Relaxed structures from a DFT study of an adlayer of CH3O on Si-terminated Mo3Si(110)

They can include metastable forms and reference structures, such as a clean host or a free molecule. Learned potentials proposed many of the starting structures, and made any amorphous part.

A slab (C17H51Mo48O17Si24), relaxed in rev-vdW-DF2 with the first 32 atoms held:
157
Lattice="11.9807 0 0 -3.9936 11.2955 0 0 0 25" pbc="T T F"
Si 5.99 0 6
Si 9.984 1.412 6
Si 1.997 2.824 6
Si 5.99 4.236 6
Si -1.997 5.648 6
Si 1.997 7.06 6
Si 5.99 8.472 6
Si -1.997 9.884 6
Mo 0.499 0.706 6.865
Mo 3.494 0.706 6.865
Mo -0.499 3.53 6.865
Mo 8.486 3.53 6.865
Mo 4.493 6.354 6.865
Mo 7.488 6.354 6.865
Mo 0.499 9.178 6.865
Mo 3.494 9.178 6.865
Mo 7.987 0.706 7.729
Mo 5.99 2.118 7.729
Mo 3.994 3.53 7.729
Mo 1.997 4.942 7.729
Mo 0 6.354 7.729
Mo -1.997 7.766 7.729
Mo 7.987 9.178 7.729
Mo 5.99 10.589 7.729
Mo 1.498 2.118 8.594
Mo 10.483 2.118 8.594
Mo 6.489 4.942 8.594
Mo 9.485 4.942 8.594
Mo 2.496 7.766 8.594
Mo 5.491 7.766 8.594
Mo -1.498 10.589 8.594
Mo 1.498 10.589 8.594
Si 11.972 0.001 9.412
Si 7.987 2.831 9.443
Si -0.018 4.228 9.443
Si 3.985 5.667 9.426
Si 8.001 7.045 9.438
Si 3.997 9.867 9.43
Si 3.986 1.402 9.475
Si -0.026 8.452 9.452
Mo 5.434 3.507 10.312
Mo -2.505 9.141 10.279
Mo 6.518 9.223 10.272
Mo 9.431 0.66 10.354
Mo 6.484 0.75 10.368
Mo 2.566 3.592 10.387
Mo 1.462 6.306 10.36
Mo -1.461 6.369 10.402
Mo -0.067 2.109 11.025
Mo 1.984 9.139 11.002
Mo 1.998 0.677 11.077
Mo 7.942 4.926 11.149
Mo 6.016 6.401 11.147
Mo 9.91 3.394 11.227
Mo 3.95 7.731 11.175
Mo 0.049 10.594 11.302
Mo 7.385 2.2 12.027
Mo 8.491 7.787 11.964
Mo 4.462 10.403 11.955
Mo 7.591 10.64 11.966
Mo 4.587 2.095 12.107
Mo 0.376 4.881 12.056
Mo 3.603 5.047 12.136
Mo -0.453 7.91 12.08
Si 2 2.679 12.636
Si 6.151 8.581 12.849
Si 5.958 4.469 12.865
Si -2.052 9.98 12.851
Si 9.622 1.087 13.099
O 9.096 4.582 13.15
O 3.053 6.972 13.22
Si 1.577 10.834 13.418
Si -1.458 5.532 13.495
O 6.036 1.287 13.619
O 0.7 3.165 13.615
O -2.303 7.042 13.668
O 11.218 0.691 13.77
O 3.163 2.219 13.827
O 3.138 10.184 13.779
Si 1.578 6.095 13.897
O 0.716 7.669 13.916
H 7.891 3.18 14.071
O 2.914 4.751 14.115
H 4.227 8.267 14.241
C 8.706 3.863 14.319
H 4.752 6.567 14.382
C 3.897 7.248 14.36
H 1.722 0.904 14.52
O 6.245 5.123 14.495
O 6.355 8.561 14.564
O -1.997 9.844 14.567
H 3.386 0.372 14.712
O 8.85 1.17 14.678
H 9.56 3.287 14.66
H 8.421 8.233 14.746
C 2.736 1.238 14.765
H 6.135 2.96 14.764
H 7.902 10.35 14.782
C 5.972 1.898 14.923
H 8.089 6.5 14.864
C 8.881 7.257 14.855
C 0.365 3.086 14.996
H -0.339 9.021 14.969
O 0.965 10.683 14.991
C 7.302 11.23 14.984
H -0.719 2.977 15.059
H 8.383 4.558 15.087
O -1.239 5.297 15.135
H 4.638 9.923 15.145
H 4.297 3.686 15.175
C 0.213 8.119 15.172
C 3.567 10.122 15.152
H 3.31 7.163 15.283
H 6.314 10.899 15.307
H 4.991 1.746 15.372
C 3.442 4.329 15.357
H 0.826 2.219 15.467
H 0.668 4.005 15.504
H 6.757 1.49 15.558
O 1.42 5.945 15.593
H -0.429 7.355 15.625
H 3.025 9.325 15.679
H 3.401 11.069 15.656
H 11.756 0.548 15.774
H 2.759 1.693 15.771
H -2.476 7.221 15.753
H 1.052 8.327 15.843
H 2.684 3.771 15.926
C 6.301 5.004 15.892
C 6.175 8.3 15.915
C -2.176 9.97 15.945
C 9.13 1.526 16.01
H 3.751 5.185 15.966
H 10.152 1.899 16.174
H 5.193 7.855 16.156
H 6.14 3.98 16.278
H 7.282 5.335 16.282
H 6.949 7.613 16.301
H -3.129 9.527 16.286
H -2.171 11.02 16.282
H 8.434 2.315 16.357
H 5.547 5.649 16.369
C 0.969 10.852 16.386
C -1.492 5.106 16.488
H 6.255 9.239 16.502
H -1.37 9.445 16.487
H 4.132 0.213 16.695
H 8.996 0.653 16.681
H 9.448 4.792 16.693
H 1.9 11.288 16.779
H -0.821 4.328 16.9
C 1.695 6.253 16.92
H 0.824 9.881 16.887
H 2.584 6.906 17.045
H -1.303 6.033 17.06
H 0.844 6.774 17.399
H 1.888 5.326 17.495

A slab (C17H51Mo48O17Si24), relaxed in rev-vdW-DF2 with the first 32 atoms held:
157
Lattice="11.9807 0 0 -3.9936 11.2955 0 0 0 25" pbc="T T F"
Si 5.99 0 6
Si 9.984 1.412 6
Si 1.997 2.824 6
Si 5.99 4.236 6
Si -1.997 5.648 6
Si 1.997 7.06 6
Si 5.99 8.472 6
Si -1.997 9.884 6
Mo 0.499 0.706 6.865
Mo 3.494 0.706 6.865
Mo -0.499 3.53 6.865
Mo 8.486 3.53 6.865
Mo 4.493 6.354 6.865
Mo 7.488 6.354 6.865
Mo 0.499 9.178 6.865
Mo 3.494 9.178 6.865
Mo 7.987 0.706 7.729
Mo 5.99 2.118 7.729
Mo 3.994 3.53 7.729
Mo 1.997 4.942 7.729
Mo 0 6.354 7.729
Mo -1.997 7.766 7.729
Mo 7.987 9.178 7.729
Mo 5.99 10.589 7.729
Mo 1.498 2.118 8.594
Mo 10.483 2.118 8.594
Mo 6.489 4.942 8.594
Mo 9.485 4.942 8.594
Mo 2.496 7.766 8.594
Mo 5.491 7.766 8.594
Mo -1.498 10.589 8.594
Mo 1.498 10.589 8.594
Si 0.006 0.005 9.424
Si 7.994 2.824 9.447
Si -0.026 4.248 9.437
Si 3.984 5.637 9.419
Si 8.013 7.049 9.438
Si 3.992 9.905 9.408
Si 3.985 1.404 9.467
Si -0.008 8.46 9.456
Mo -2.478 9.139 10.289
Mo 6.549 9.227 10.251
Mo 9.454 0.642 10.372
Mo 6.468 0.756 10.377
Mo 5.432 3.498 10.36
Mo 2.512 3.571 10.352
Mo -1.45 6.387 10.386
Mo 1.516 6.354 10.404
Mo 4.022 7.786 11.033
Mo 2.012 9.127 11.018
Mo 2.007 0.708 11.128
Mo -0.012 2.092 11.055
Mo 7.967 4.925 11.135
Mo 6.035 6.392 11.135
Mo 9.93 3.413 11.216
Mo 0.061 10.597 11.281
Mo 4.462 10.345 11.949
Mo 7.368 2.217 12.011
Mo 0.428 4.831 12.018
Mo 3.592 5.058 11.968
Mo 8.5 7.796 11.97
Mo 7.648 10.544 11.988
Mo 4.395 2.125 12.079
Mo -0.448 7.87 12.088
Si 6.105 8.523 12.839
Si -1.978 9.929 12.876
Si 9.774 1.094 12.985
Si 6.098 4.618 12.988
O 9.117 4.574 13.161
Si 1.037 2.842 13.275
Si 1.606 10.845 13.379
O 2.601 2.084 13.521
Si -1.391 5.441 13.462
O 5.996 1.306 13.58
O 4.557 3.824 13.631
O -2.192 6.996 13.571
O 11.289 0.49 13.737
O 2.961 6.094 13.745
H 3.546 8.05 13.801
O 3.192 10.275 13.776
Si 1.304 5.838 14.029
H 8.05 3.063 14.054
O 0.724 7.455 14.145
C 8.844 3.768 14.305
H 3.397 0.415 14.418
C 3.644 7.14 14.408
O 8.961 1.096 14.544
H 9.76 3.232 14.549
O 6.512 5.266 14.541
H 4.698 6.867 14.487
O 6.271 8.198 14.525
C 2.697 1.213 14.646
H 8.484 8.184 14.611
O -1.769 9.741 14.593
H 7.871 10.087 14.707
H 1.714 0.781 14.831
O 0.36 2.674 14.819
C 9.052 7.272 14.785
C 6.138 1.796 14.922
H 6.386 2.853 14.855
H 2.948 3.854 14.924
H 8.344 6.451 14.927
O 0.965 10.614 14.932
C 7.258 10.967 14.9
C 4.023 4.009 14.956
H 4.6 9.528 15.03
H 8.533 4.39 15.141
O -1.182 5.29 15.12
C 3.626 10.003 15.113
H 6.238 10.639 15.096
H 4.22 5.026 15.276
H -0.138 8.865 15.287
H 6.951 1.268 15.416
H 3.205 7.3 15.403
C 0.416 7.952 15.447
H 5.203 1.667 15.464
H 3.026 1.767 15.535
O 1.382 5.364 15.648
H -2.243 7.397 15.624
H 2.92 9.33 15.611
H 4.487 3.321 15.666
H 3.722 10.919 15.698
H 11.643 0.231 15.76
C 9.332 1.477 15.853
H 10.342 1.904 15.905
C 6.534 5.058 15.934
C 6.228 8.213 15.912
C -2.108 9.889 15.944
H -0.168 7.215 16.014
H 1.345 8.165 15.996
H 8.62 2.228 16.25
C 0.754 2.667 16.171
H 6.555 3.997 16.24
H -3.09 9.458 16.2
H 1.752 3.091 16.34
H 5.35 7.668 16.309
H 7.129 7.731 16.333
H 6.187 9.235 16.337
C 0.981 10.841 16.32
H -2.121 10.942 16.271
H 5.667 5.524 16.431
H 7.434 5.528 16.367
H 9.296 0.607 16.538
C -1.537 5.096 16.454
H 4.182 0.258 16.607
H 0.754 1.638 16.58
H 10.105 4.063 16.641
H -1.365 9.369 16.572
H 1.939 11.227 16.699
H 0.047 3.263 16.759
H 3.128 5.669 16.781
H 9.634 5.775 16.785
C 2.026 5.644 16.86
H 0.775 9.9 16.856
H -0.657 5.287 17.089
H 1.702 6.607 17.294
H 1.771 4.853 17.589

A slab (C18H54Mo48O18Si24), relaxed in rev-vdW-DF2 with the first 32 atoms held:
162
Lattice="11.9807 0 0 -3.9936 11.2955 0 0 0 25" pbc="T T F"
Si 5.99 0 6
Si 9.984 1.412 6
Si 1.997 2.824 6
Si 5.99 4.236 6
Si -1.997 5.648 6
Si 1.997 7.06 6
Si 5.99 8.472 6
Si -1.997 9.884 6
Mo 0.499 0.706 6.865
Mo 3.494 0.706 6.865
Mo -0.499 3.53 6.865
Mo 8.486 3.53 6.865
Mo 4.493 6.354 6.865
Mo 7.488 6.354 6.865
Mo 0.499 9.178 6.865
Mo 3.494 9.178 6.865
Mo 7.987 0.706 7.729
Mo 5.99 2.118 7.729
Mo 3.994 3.53 7.729
Mo 1.997 4.942 7.729
Mo 0 6.354 7.729
Mo -1.997 7.766 7.729
Mo 7.987 9.178 7.729
Mo 5.99 10.589 7.729
Mo 1.498 2.118 8.594
Mo 10.483 2.118 8.594
Mo 6.489 4.942 8.594
Mo 9.485 4.942 8.594
Mo 2.496 7.766 8.594
Mo 5.491 7.766 8.594
Mo -1.498 10.589 8.594
Mo 1.498 10.589 8.594
Si 0.023 0 9.435
Si 7.987 2.834 9.429
Si 0.013 4.257 9.41
Si 4.008 5.64 9.419
Si -0.02 8.515 9.439
Si 3.993 9.882 9.393
Si 3.991 1.37 9.475
Si 7.984 7.042 9.472
Mo 1.479 6.292 10.266
Mo -1.447 6.434 10.343
Mo -2.562 9.161 10.328
Mo 6.509 9.236 10.293
Mo 6.511 0.706 10.373
Mo 9.448 0.658 10.39
Mo 2.539 3.546 10.351
Mo 5.487 3.456 10.368
Mo -0.005 2.156 10.983
Mo 10.028 3.563 11.005
Mo 5.964 6.408 11.146
Mo 3.961 7.759 11.12
Mo 1.935 9.102 11.086
Mo 2.011 0.793 11.299
Mo 8.034 4.994 11.345
Mo 0.003 10.595 11.346
Mo 7.663 2.163 11.904
Mo 0.46 4.992 11.989
Mo 3.499 5.013 11.97
Mo -0.405 7.768 12.026
Mo 8.27 7.812 12.033
Mo 4.293 10.432 11.974
Mo 7.495 10.701 11.998
Mo 4.572 2.08 12.063
Si 2.052 6.93 12.822
Si -2.108 9.911 12.811
H 11.052 1.886 12.869
Si 6.014 8.732 12.904
H 10.329 3.589 13.041
O 5.225 5.403 13.276
Si 1.918 2.223 13.373
Si 6.717 4.476 13.357
Si 9.268 5.62 13.428
C 10.397 2.564 13.472
O 3.381 3.279 13.534
O -1.014 6.188 13.488
O 9.131 2.002 13.643
O 6.279 2.751 13.576
O 0.861 3.584 13.687
O 2.554 10.309 13.703
Si 0.826 10.524 13.789
Si 9.203 0.279 13.896
H 4.381 7.125 14.006
O 10.883 0.125 14.064
O 8.607 7.046 14.097
H 10.872 2.694 14.44
C 5.059 6.349 14.355
H 4.115 9.19 14.389
O 2.285 6.307 14.535
O -2.479 9.825 14.459
H 6.036 6.761 14.578
H 2.519 8.452 14.593
H 6.777 1.106 14.688
C -0.684 6.816 14.748
H -1.137 7.808 14.746
O 6.134 8.889 14.665
C 3.081 9.381 14.652
C 6.72 2.18 14.834
H 4.793 3.994 14.815
O 9.535 4.644 14.783
H 0.398 6.886 14.778
O 4.598 0.543 14.874
O 1.933 1.574 14.934
C 3.844 3.49 14.874
H -0.341 4.632 14.943
O 0.486 9.278 14.916
C 0.518 3.98 15.021
O 6.954 4.76 15.026
H 7.699 2.589 15.074
H 0.526 0.276 15.224
H 4.638 5.846 15.221
C 11.44 0.25 15.359
H 3.965 2.526 15.356
H 3.125 4.119 15.399
C 8.355 7.437 15.441
H 8.109 8.493 15.424
O 8.668 0.139 15.481
H 1.341 4.504 15.504
H 6.012 2.446 15.607
H 0.23 3.108 15.616
H -1.052 6.229 15.595
H 3.048 9.8 15.662
H 11.109 1.193 15.825
H 7.516 6.862 15.834
C -2.005 9.959 15.767
H -1.222 10.713 15.822
C 2.49 6.501 15.914
C 5.686 8.681 15.98
H 7.132 10.705 15.992
H 9.235 7.262 16.073
H 5.177 7.713 16.131
H -1.638 9.002 16.148
C 4.972 0.508 16.246
C 9.472 4.505 16.169
H 2.97 7.459 16.167
C 1.953 1.801 16.329
H 3.144 5.709 16.327
C 0.653 8.953 16.28
H 4.999 9.477 16.294
H 5.972 0.075 16.405
H 8.932 3.584 16.431
H 5.399 4.487 16.442
C 6.481 4.677 16.351
H 0.341 7.913 16.438
H -2.831 10.251 16.436
H 1.543 6.434 16.479
H 9.357 1.749 16.633
H 2.143 2.843 16.617
H -1.49 4.411 16.599
H 1.689 9.045 16.628
C 8.78 0.816 16.705
H 4.982 1.528 16.662
H 8.975 5.341 16.678
H 6.548 8.696 16.676
H 2.726 1.18 16.796
H 0.99 1.506 16.782
H 6.995 3.874 16.903
H 6.678 5.625 16.881
H 0.26 11.249 16.855
H 0.03 9.548 16.956
H 7.777 1.068 17.094
H 9.279 0.168 17.451

A slab (C18H54Mo48O18Si24), relaxed in rev-vdW-DF2 with the first 32 atoms held:
162
Lattice="11.9807 0 0 -3.9936 11.2955 0 0 0 25" pbc="T T F"
Si 5.99 0 6
Si 9.984 1.412 6
Si 1.997 2.824 6
Si 5.99 4.236 6
Si -1.997 5.648 6
Si 1.997 7.06 6
Si 5.99 8.472 6
Si -1.997 9.884 6
Mo 0.499 0.706 6.865
Mo 3.494 0.706 6.865
Mo -0.499 3.53 6.865
Mo 8.486 3.53 6.865
Mo 4.493 6.354 6.865
Mo 7.488 6.354 6.865
Mo 0.499 9.178 6.865
Mo 3.494 9.178 6.865
Mo 7.987 0.706 7.729
Mo 5.99 2.118 7.729
Mo 3.994 3.53 7.729
Mo 1.997 4.942 7.729
Mo 0 6.354 7.729
Mo -1.997 7.766 7.729
Mo 7.987 9.178 7.729
Mo 5.99 10.589 7.729
Mo 1.498 2.118 8.594
Mo 10.483 2.118 8.594
Mo 6.489 4.942 8.594
Mo 9.485 4.942 8.594
Mo 2.496 7.766 8.594
Mo 5.491 7.766 8.594
Mo -1.498 10.589 8.594
Mo 1.498 10.589 8.594
Si 0.024 0 9.435
Si 7.987 2.834 9.429
Si 0.013 4.257 9.41
Si 4.008 5.64 9.419
Si -0.02 8.515 9.438
Si 3.994 9.882 9.393
Si 3.991 1.37 9.475
Si 7.984 7.042 9.472
Mo 1.479 6.292 10.266
Mo -1.447 6.434 10.343
Mo -2.562 9.161 10.328
Mo 6.509 9.235 10.293
Mo 6.511 0.706 10.373
Mo 9.448 0.658 10.39
Mo 2.539 3.546 10.351
Mo 5.487 3.456 10.368
Mo -0.005 2.156 10.983
Mo 10.028 3.562 11.006
Mo 5.964 6.408 11.145
Mo 3.961 7.758 11.12
Mo 1.936 9.102 11.086
Mo 2.012 0.793 11.3
Mo 8.033 4.993 11.344
Mo 0.003 10.594 11.345
Mo 7.663 2.162 11.904
Mo 0.459 4.992 11.989
Mo 3.499 5.013 11.97
Mo -0.405 7.768 12.026
Mo 8.269 7.811 12.034
Mo 4.293 10.432 11.973
Mo 7.495 10.702 11.998
Mo 4.572 2.08 12.063
Si 2.052 6.931 12.821
Si -2.108 9.911 12.811
H 11.051 1.886 12.868
Si 6.014 8.732 12.903
H 10.328 3.588 13.04
O 5.225 5.401 13.277
Si 1.918 2.223 13.373
Si 6.718 4.474 13.357
Si 9.269 5.62 13.427
C 10.396 2.563 13.471
O 3.381 3.278 13.534
O -1.013 6.188 13.487
O 9.13 2.002 13.644
O 6.278 2.75 13.575
O 0.861 3.585 13.687
O 2.552 10.31 13.704
Si 0.824 10.524 13.789
Si 9.201 0.279 13.896
H 4.382 7.123 14.007
O 10.882 0.125 14.065
O 8.608 7.046 14.097
H 10.872 2.694 14.439
C 5.06 6.347 14.355
H 4.112 9.188 14.388
O 2.287 6.308 14.534
O -2.481 9.825 14.458
H 6.038 6.759 14.577
H 2.515 8.454 14.593
H 6.774 1.104 14.688
C -0.684 6.816 14.748
H -1.136 7.808 14.745
O 6.134 8.888 14.664
C 3.079 9.381 14.652
C 6.718 2.178 14.834
H 4.794 3.992 14.815
O 9.537 4.645 14.781
H 0.398 6.885 14.778
O 4.595 0.545 14.873
O 1.931 1.574 14.934
C 3.844 3.491 14.874
H -0.341 4.634 14.942
O 0.483 9.28 14.918
C 0.518 3.981 15.02
O 6.955 4.758 15.025
H 7.697 2.586 15.075
H 0.524 0.278 15.226
H 4.639 5.846 15.222
C 11.438 0.251 15.36
H 3.963 2.526 15.357
H 3.126 4.121 15.398
C 8.355 7.434 15.441
H 8.109 8.491 15.426
O 8.668 0.137 15.481
H 1.342 4.505 15.503
H 6.01 2.446 15.606
H 0.23 3.109 15.615
H -1.053 6.23 15.595
H 3.047 9.8 15.662
H 11.106 1.194 15.826
H 7.515 6.858 15.832
C -2.007 9.957 15.767
H -1.225 10.713 15.823
C 2.491 6.502 15.913
C 5.686 8.68 15.979
H 7.131 10.706 15.993
H 9.234 7.258 16.074
H 5.182 7.71 16.132
H -1.639 9 16.147
C 4.969 0.508 16.245
C 9.472 4.498 16.165
H 2.971 7.46 16.167
C 1.951 1.801 16.329
C 6.482 4.675 16.35
H 3.145 5.71 16.327
C 0.651 8.953 16.281
H 4.995 9.473 16.291
H 5.969 0.075 16.403
H 8.935 3.574 16.422
H 5.401 4.485 16.442
H 0.342 7.913 16.439
H -2.834 10.248 16.436
H 1.544 6.436 16.477
H 9.356 1.74 16.645
H 2.142 2.844 16.617
H -1.491 4.407 16.598
H 1.688 9.046 16.628
C 8.776 0.808 16.709
H 4.98 1.528 16.662
H 8.97 5.33 16.677
H 6.547 8.7 16.676
H 2.725 1.181 16.796
H 0.99 1.506 16.783
H 6.996 3.872 16.902
H 6.679 5.623 16.88
H 0.257 11.249 16.853
H 0.028 9.547 16.958
H 7.771 1.061 17.094
H 9.269 0.155 17.454

A slab (C18H54Mo48O18Si24), relaxed in rev-vdW-DF2 with the first 32 atoms held:
162
Lattice="11.9807 0 0 -3.9936 11.2955 0 0 0 25" pbc="T T F"
Si 5.99 0 6
Si 9.984 1.412 6
Si 1.997 2.824 6
Si 5.99 4.236 6
Si -1.997 5.648 6
Si 1.997 7.06 6
Si 5.99 8.472 6
Si -1.997 9.884 6
Mo 0.499 0.706 6.865
Mo 3.494 0.706 6.865
Mo -0.499 3.53 6.865
Mo 8.486 3.53 6.865
Mo 4.493 6.354 6.865
Mo 7.488 6.354 6.865
Mo 0.499 9.178 6.865
Mo 3.494 9.178 6.865
Mo 7.987 0.706 7.729
Mo 5.99 2.118 7.729
Mo 3.994 3.53 7.729
Mo 1.997 4.942 7.729
Mo 0 6.354 7.729
Mo -1.997 7.766 7.729
Mo 7.987 9.178 7.729
Mo 5.99 10.589 7.729
Mo 1.498 2.118 8.594
Mo 10.483 2.118 8.594
Mo 6.489 4.942 8.594
Mo 9.485 4.942 8.594
Mo 2.496 7.766 8.594
Mo 5.491 7.766 8.594
Mo -1.498 10.589 8.594
Mo 1.498 10.589 8.594
Si 0.013 0.008 9.438
Si 3.997 1.391 9.44
Si 8.007 2.855 9.423
Si 3.999 5.661 9.407
Si 7.986 7.024 9.449
Si -0.02 8.485 9.426
Si 4.004 9.91 9.408
Si -0.012 4.265 9.452
Mo 5.465 3.46 10.346
Mo 2.54 3.551 10.314
Mo 1.464 6.233 10.345
Mo -2.578 9.118 10.299
Mo 6.503 9.249 10.284
Mo 6.511 0.727 10.36
Mo 9.484 0.701 10.392
Mo -1.43 6.373 10.369
Mo 1.957 9.12 11.045
Mo 0.081 2.213 11.071
Mo 5.966 6.412 11.124
Mo 3.987 7.813 11.089
Mo 2.023 0.753 11.178
Mo 10.047 3.485 11.181
Mo 8.056 4.967 11.315
Mo 0.047 10.618 11.263
Mo 7.575 2.199 11.87
Mo 3.474 5.046 11.938
Mo 4.478 2.093 12.037
Mo -0.356 7.803 11.978
Mo 8.198 7.774 11.995
Mo 4.323 10.552 12.002
Mo 7.51 10.697 12.004
Mo 0.507 4.849 12.261
Si -2.07 9.912 12.624
Si 2.116 7.116 12.773
Si 5.946 8.749 12.892
Si 1.795 2.486 13.081
O 5.216 5.42 13.181
O 9.874 2.349 13.3
Si 6.708 4.513 13.31
O 3.339 3.383 13.423
Si 9.286 5.627 13.39
O -1.023 6.22 13.418
O 6.208 2.81 13.512
Si 9.498 0.688 13.644
O 2.679 10.593 13.707
Si 0.944 10.665 13.694
H 4.35 7.123 13.938
O 8.616 7.107 13.986
O 11.064 0.091 14.108
H -0.84 3.771 14.055
H -0.333 2.092 14.311
C 10.804 2.776 14.313
O 1.162 4.795 14.263
C 5.029 6.344 14.268
O -2.114 9.504 14.254
O 2.333 7.365 14.439
H 6.003 6.753 14.504
H -1.105 7.95 14.543
H 6.831 1.19 14.596
C -0.69 6.943 14.628
O 5.936 8.856 14.65
O 4.618 0.717 14.748
O 1.633 1.958 14.69
C 6.772 2.26 14.73
H 0.391 6.972 14.683
C 3.765 3.534 14.78
H 4.77 3.923 14.766
O 9.425 4.819 14.831
O 0.6 9.425 14.778
H 4.318 10.056 14.778
H 7.767 2.693 14.851
C 3.247 10.063 14.918
H 1.346 0.018 14.984
O 6.886 4.81 14.976
H 2.888 9.049 15.047
H 4.612 5.815 15.117
O 8.924 0.905 15.211
H 3.76 2.557 15.234
C -1.997 10.49 15.241
H 10.32 2.768 15.292
H 3.082 4.221 15.275
C 8.376 7.535 15.318
H 7.967 8.534 15.254
H -0.991 10.887 15.27
H -1.125 6.441 15.493
H 7.858 10.124 15.526
C 7.224 10.996 15.475
H 6.148 2.528 15.576
C 0.733 4.596 15.574
H 0.082 3.73 15.704
C 2.532 6.872 15.732
H 2.949 5.863 15.751
H 7.649 6.864 15.782
H 2.998 10.689 15.784
H 9.298 7.553 15.912
H 6.272 10.741 15.917
H 11.658 0.527 16.045
H 0.199 5.451 16.002
C 5.634 8.538 15.975
C 1.649 1.957 16.096
H 5.337 7.491 16.131
C 4.764 0.779 16.167
H 1.594 4.443 16.248
C 9.402 4.714 16.22
C 0.546 9.161 16.157
H -2.266 10.054 16.221
C 6.411 4.743 16.297
H 1.597 6.839 16.303
H 3.22 7.54 16.276
H 0.2 8.13 16.313
H 5.326 4.559 16.389
H 4.813 9.162 16.371
H 5.683 0.302 16.532
H 1.994 0.986 16.471
H 4.792 1.827 16.502
H 0.64 2.123 16.506
H 2.306 2.719 16.535
H 8.884 3.79 16.519
C 8.871 1.083 16.582
H -1.556 4.652 16.631
H 6.508 8.717 16.631
H 1.528 9.259 16.648
H 3.911 0.326 16.685
H 8.898 5.555 16.714
H -0.169 9.793 16.694
H 6.614 5.694 16.819
H 8.024 1.743 16.856
H 6.92 3.944 16.861
H 9.794 1.539 16.992
H 8.712 0.121 17.112

A slab (C18H54Mo48O18Si24), relaxed in rev-vdW-DF2 with the first 32 atoms held:
162
Lattice="11.9807 0 0 -3.9936 11.2955 0 0 0 25" pbc="T T F"
Si 5.99 0 6
Si 9.984 1.412 6
Si 1.997 2.824 6
Si 5.99 4.236 6
Si -1.997 5.648 6
Si 1.997 7.06 6
Si 5.99 8.472 6
Si -1.997 9.884 6
Mo 0.499 0.706 6.865
Mo 3.494 0.706 6.865
Mo -0.499 3.53 6.865
Mo 8.486 3.53 6.865
Mo 4.493 6.354 6.865
Mo 7.488 6.354 6.865
Mo 0.499 9.178 6.865
Mo 3.494 9.178 6.865
Mo 7.987 0.706 7.729
Mo 5.99 2.118 7.729
Mo 3.994 3.53 7.729
Mo 1.997 4.942 7.729
Mo 0 6.354 7.729
Mo -1.997 7.766 7.729
Mo 7.987 9.178 7.729
Mo 5.99 10.589 7.729
Mo 1.498 2.118 8.594
Mo 10.483 2.118 8.594
Mo 6.489 4.942 8.594
Mo 9.485 4.942 8.594
Mo 2.496 7.766 8.594
Mo 5.491 7.766 8.594
Mo -1.498 10.589 8.594
Mo 1.498 10.589 8.594
Si 7.974 2.84 9.447
Si -0.024 4.257 9.433
Si 4.015 5.637 9.413
Si 0.006 8.488 9.448
Si 3.967 9.877 9.386
Si -3.968 11.291 9.42
Si 3.993 1.395 9.512
Si 7.979 7.038 9.476
Mo 9.446 0.642 10.324
Mo 2.527 3.551 10.332
Mo 1.47 6.3 10.274
Mo -2.539 9.151 10.293
Mo 6.515 9.222 10.264
Mo 6.502 0.75 10.384
Mo 5.513 3.473 10.396
Mo -1.462 6.393 10.368
Mo -0.001 2.155 10.985
Mo 9.993 3.432 11.096
Mo 3.982 7.747 11.098
Mo 5.988 6.357 11.175
Mo 1.965 9.126 11.15
Mo -0.042 10.577 11.231
Mo 1.973 0.777 11.301
Mo 8.11 5.003 11.356
Mo 3.47 5.017 11.948
Mo 4.404 10.452 11.91
Mo 0.432 4.976 11.989
Mo -0.424 7.747 12.034
Mo 8.306 7.855 12.022
Mo 7.544 10.663 11.957
Mo 4.529 2.137 12.129
Mo 7.554 2.138 12.087
Si 2.073 6.968 12.814
Si 6.025 8.681 12.841
Si -2.069 9.868 12.823
O 9.686 2.201 13.052
Si 6.488 4.156 13.114
O 5.234 5.42 13.195
O 2.552 10.25 13.285
Si 1.782 2.279 13.362
O 3.228 3.371 13.489
Si 0.873 10.71 13.531
O -1.051 6.274 13.624
O 0.704 3.606 13.725
Si 9.21 5.716 13.659
O 11.063 0.365 13.783
Si 9.299 0.511 13.791
H 10.54 3.827 13.929
O 7.683 1.331 14.059
H 4.578 7.109 14.111
O 8.455 7.172 14.12
H 4.085 9.166 14.098
C 9.985 2.946 14.231
O 4.808 0.964 14.276
C 5.262 6.293 14.33
C 3.142 9.592 14.418
H 6.287 6.631 14.457
O 2.461 6.701 14.537
O -2.106 9.546 14.495
H 0.392 7.346 14.631
O 6.048 8.874 14.572
H 9.062 3.215 14.738
H 0.884 5.374 14.735
H 2.491 8.796 14.747
H -3.195 11.289 14.724
H 4.753 3.741 14.79
C 3.67 3.828 14.778
O 6.875 4.259 14.785
C -0.635 7.017 14.804
H 10.652 2.358 14.884
H 3.339 4.859 14.877
H -1.266 7.899 14.868
O 0.567 9.765 14.905
O 1.916 1.681 14.954
C 0.703 4.332 14.966
C 7.738 11.269 14.961
H 4.916 5.774 15.223
H 3.328 10.337 15.196
H 6.368 2.252 15.279
O 9.323 5.251 15.291
H 7.409 10.275 15.263
C 7.262 1.66 15.36
O 9.27 0.156 15.477
H -0.266 4.202 15.457
C 8.297 7.589 15.478
H 7.999 8.627 15.461
H 3.251 3.207 15.561
H 1.489 4.007 15.642
C 4.569 1.084 15.688
H -0.693 6.404 15.707
H 11.526 0.687 15.758
C -1.947 9.889 15.835
H 7.072 0.747 15.937
H 3.556 0.776 15.921
H 8.02 2.237 15.903
C 2.5 6.79 15.932
C 5.587 8.66 15.875
H 4.693 2.117 16.009
H 7.521 6.986 15.961
H 9.22 7.461 16.048
H -1.364 10.798 15.958
C 6.572 4.431 16.142
H 5.424 7.596 16.116
H 4.658 9.205 16.088
H 5.28 0.493 16.261
C 1.491 1.868 16.287
H 3.159 6.001 16.348
H 2.902 7.752 16.291
C 0.884 9.558 16.265
H -2.919 10.027 16.339
H 0.486 2.305 16.371
H 5.532 4.159 16.407
H 1.505 6.642 16.392
H -1.443 9.074 16.375
H 6.721 5.474 16.46
H 0.666 8.511 16.521
H 1.941 9.749 16.505
C 9.598 4.862 16.585
H 6.34 9.033 16.596
H 9.462 3.773 16.738
C 9.521 0.525 16.794
H 1.472 0.899 16.807
H 7.227 3.8 16.761
H 9.91 1.558 16.897
H 2.187 2.522 16.851
H -1.342 5.096 16.893
H 0.279 10.183 16.936
H 8.933 5.382 17.302
H 6.269 11.144 17.262
H 8.594 0.467 17.4
